Relaxed structures from a DFT study of HNMe2 adsorbed on a free monolayer of WSe2

They can include metastable forms and reference structures, such as a clean host or a free molecule. Learned potentials proposed many of the starting structures, and made any amorphous part.

A slab (C2H7NSe32W16), relaxed in r2SCAN+rVV10 with the first atom held:
58
Lattice="13.1999 0 0 -6.5999 11.4314 0 0 0 24" pbc="T T F"
Se 1.65 0.953 5
Se 4.949 0.953 5.004
Se 8.247 0.953 5.004
Se 11.546 0.953 5.001
Se -0.003 3.813 5.003
Se 3.297 3.811 5.004
Se 6.598 3.809 5.004
Se 9.899 3.811 5.005
Se -1.65 6.667 5.002
Se 1.645 6.667 5.003
Se 4.948 6.666 5.001
Se 8.246 6.666 4.999
Se -3.301 9.528 4.999
Se -0.002 9.524 5.005
Se 3.297 9.527 5.001
Se 6.598 9.526 5.001
W -0.002 1.905 6.662
W 3.298 1.905 6.668
W 6.598 1.905 6.669
W 9.898 1.905 6.668
W -1.651 4.764 6.672
W 1.647 4.763 6.67
W 4.948 4.763 6.668
W 8.247 4.763 6.667
W -3.302 7.621 6.66
W -0.003 7.619 6.672
W 3.298 7.62 6.663
W 6.598 7.62 6.665
W -4.952 10.479 6.664
W -1.652 10.479 6.667
W 1.648 10.479 6.668
W 4.948 10.479 6.665
Se 1.646 0.952 8.33
Se 4.947 0.952 8.332
Se 8.248 0.952 8.333
Se 11.55 0.953 8.33
Se -0.001 3.806 8.331
Se 3.297 3.81 8.333
Se 6.598 3.811 8.332
Se 9.897 3.81 8.333
Se -1.658 6.671 8.331
Se 1.651 6.669 8.331
Se 4.947 6.67 8.33
Se 8.25 6.67 8.329
Se -3.303 9.523 8.329
Se -0.002 9.527 8.333
Se 3.298 9.524 8.33
Se 6.598 9.526 8.329
N -0.139 5.778 11.082
H -1.282 4.031 11.221
H -2.203 5.537 11.239
H 0.845 7.619 11.23
H -0.919 7.705 11.242
H 0.712 5.274 11.298
C -1.289 5.055 11.596
C -0.059 7.133 11.601
H -1.335 5.027 12.696
H -0.06 7.183 12.701

A slab (C2H7NSe32W16), relaxed in r2SCAN+rVV10 with the first atom held:
58
Lattice="13.1999 0 0 -6.5999 11.4314 0 0 0 24" pbc="T T F"
Se 1.65 0.953 5
Se 4.953 0.952 4.998
Se 8.251 0.952 4.998
Se 11.555 0.953 5
Se 0.003 3.81 5.003
Se 3.302 3.813 4.998
Se 6.602 3.812 4.999
Se 9.904 3.814 4.998
Se -1.647 6.67 5.002
Se 1.652 6.67 5.002
Se 4.951 6.67 4.999
Se 8.254 6.67 4.998
Se -3.298 9.528 5.002
Se 0.003 9.527 5.002
Se 3.304 9.529 5.003
Se 6.602 9.53 5.001
W 0.002 1.905 6.669
W 3.303 1.906 6.66
W 6.603 1.906 6.663
W 9.902 1.907 6.658
W -1.647 4.765 6.665
W 1.653 4.765 6.665
W 4.952 4.765 6.663
W 8.253 4.765 6.663
W -3.297 7.622 6.666
W 0.003 7.622 6.667
W 3.302 7.622 6.666
W 6.603 7.622 6.661
W -4.949 10.481 6.667
W -1.647 10.48 6.665
W 1.652 10.48 6.665
W 4.954 10.482 6.67
Se 1.657 0.955 8.328
Se 4.952 0.956 8.328
Se 8.255 0.956 8.327
Se 11.548 0.958 8.329
Se 0.003 3.812 8.331
Se 3.303 3.81 8.328
Se 6.603 3.812 8.327
Se 9.902 3.809 8.327
Se -1.648 6.669 8.33
Se 1.653 6.669 8.331
Se 4.954 6.67 8.328
Se 8.251 6.669 8.328
Se -3.298 9.528 8.33
Se 0.003 9.528 8.33
Se 3.302 9.527 8.331
Se 6.604 9.524 8.329
N 13.084 0.073 11.077
H 0.914 1.887 11.236
H -0.847 2.017 11.248
H 5.298 9.785 11.207
H 4.415 11.313 11.239
H -5.877 10.977 11.288
C -0.002 1.421 11.604
C 5.318 10.806 11.59
H -0.001 1.466 12.704
H 5.275 10.771 12.69

A slab (C2H7NSe32W16), relaxed in r2SCAN+rVV10 with the first atom held:
58
Lattice="13.1999 0 0 -6.5999 11.4314 0 0 0 24" pbc="T T F"
Se 1.65 0.953 5
Se 4.949 0.953 5.001
Se 8.248 0.953 5.002
Se 11.548 0.953 5
Se -0.002 3.812 4.996
Se 3.3 3.811 5
Se 6.598 3.811 5.001
Se 9.899 3.811 4.998
Se -1.651 6.668 4.998
Se 1.648 6.67 5
Se 4.949 6.669 5.001
Se 8.249 6.669 5.001
Se -3.301 9.528 5.001
Se -0.001 9.527 5.002
Se 3.298 9.527 5.001
Se 6.599 9.527 5.001
W 0 1.908 6.662
W 3.299 1.906 6.665
W 6.599 1.906 6.666
W 9.898 1.908 6.664
W -1.651 4.763 6.665
W 1.648 4.762 6.661
W 4.949 4.764 6.666
W 8.25 4.763 6.663
W -3.3 7.621 6.663
W -0.003 7.621 6.664
W 3.299 7.622 6.665
W 6.599 7.622 6.666
W -4.951 10.48 6.666
W -1.651 10.48 6.666
W 1.649 10.479 6.667
W 4.949 10.479 6.665
Se 1.647 0.956 8.329
Se 4.948 0.954 8.33
Se 8.25 0.955 8.33
Se 11.55 0.956 8.328
Se -0.003 3.813 8.327
Se 3.296 3.812 8.329
Se 6.6 3.812 8.329
Se 9.902 3.814 8.329
Se -1.652 6.665 8.329
Se 1.647 6.667 8.328
Se 4.948 6.669 8.33
Se 8.25 6.668 8.328
Se -3.301 9.525 8.329
Se -0.002 9.525 8.33
Se 3.299 9.527 8.33
Se 6.598 9.527 8.33
N -1.486 4.655 11.13
H -0.645 2.751 11.238
H 0.572 4.961 11.248
H 10.79 2.781 11.261
H -0.397 6.436 11.284
H -2.348 5.128 11.375
C -1.515 3.29 11.625
C -0.349 5.404 11.637
H -1.491 3.218 12.724
H -0.279 5.41 12.736

A slab (C2H7NSe32W16), relaxed in r2SCAN+rVV10 with the first atom held:
58
Lattice="13.1999 0 0 -6.5999 11.4314 0 0 0 24" pbc="T T F"
Se 1.65 0.953 5
Se 4.952 0.953 5.003
Se 8.25 0.953 5.005
Se 11.549 0.953 5.003
Se -0.001 3.812 5.002
Se 3.3 3.813 5.003
Se 6.601 3.811 5.004
Se 9.9 3.811 5.005
Se -1.65 6.669 5.005
Se 1.65 6.67 5.005
Se 4.95 6.669 5.005
Se 8.25 6.669 5.005
Se -3.299 9.525 5.002
Se 0.001 9.527 5.005
Se 3.3 9.527 5.006
Se 6.599 9.526 5.003
W -0.001 1.907 6.665
W 3.3 1.906 6.665
W 6.601 1.907 6.669
W 9.9 1.906 6.669
W -1.65 4.764 6.668
W 1.649 4.763 6.668
W 4.951 4.764 6.669
W 8.25 4.763 6.67
W -3.3 7.622 6.669
W 0 7.621 6.67
W 3.3 7.621 6.67
W 6.6 7.622 6.669
W -4.949 10.478 6.665
W -1.651 10.478 6.668
W 1.65 10.48 6.67
W 4.951 10.48 6.669
Se 1.648 0.953 8.325
Se 4.95 0.953 8.331
Se 8.25 0.954 8.334
Se 11.552 0.954 8.333
Se 0 3.81 8.333
Se 3.299 3.811 8.331
Se 6.6 3.811 8.335
Se 9.9 3.811 8.334
Se -1.65 6.669 8.334
Se 1.65 6.668 8.334
Se 4.951 6.669 8.334
Se 8.25 6.669 8.334
Se -3.301 9.527 8.333
Se -0.001 9.527 8.334
Se 3.301 9.527 8.334
Se 6.602 9.528 8.334
H 3.311 1.915 10.589
H -4.479 11.209 11.14
H 0.87 1.906 11.157
N 2.977 1.708 11.524
H 1.764 3.41 11.493
H -2.726 11.252 11.454
C 2.918 0.273 11.723
C 1.695 2.35 11.743
H 2.73 0.062 12.779
H 1.426 2.268 12.799
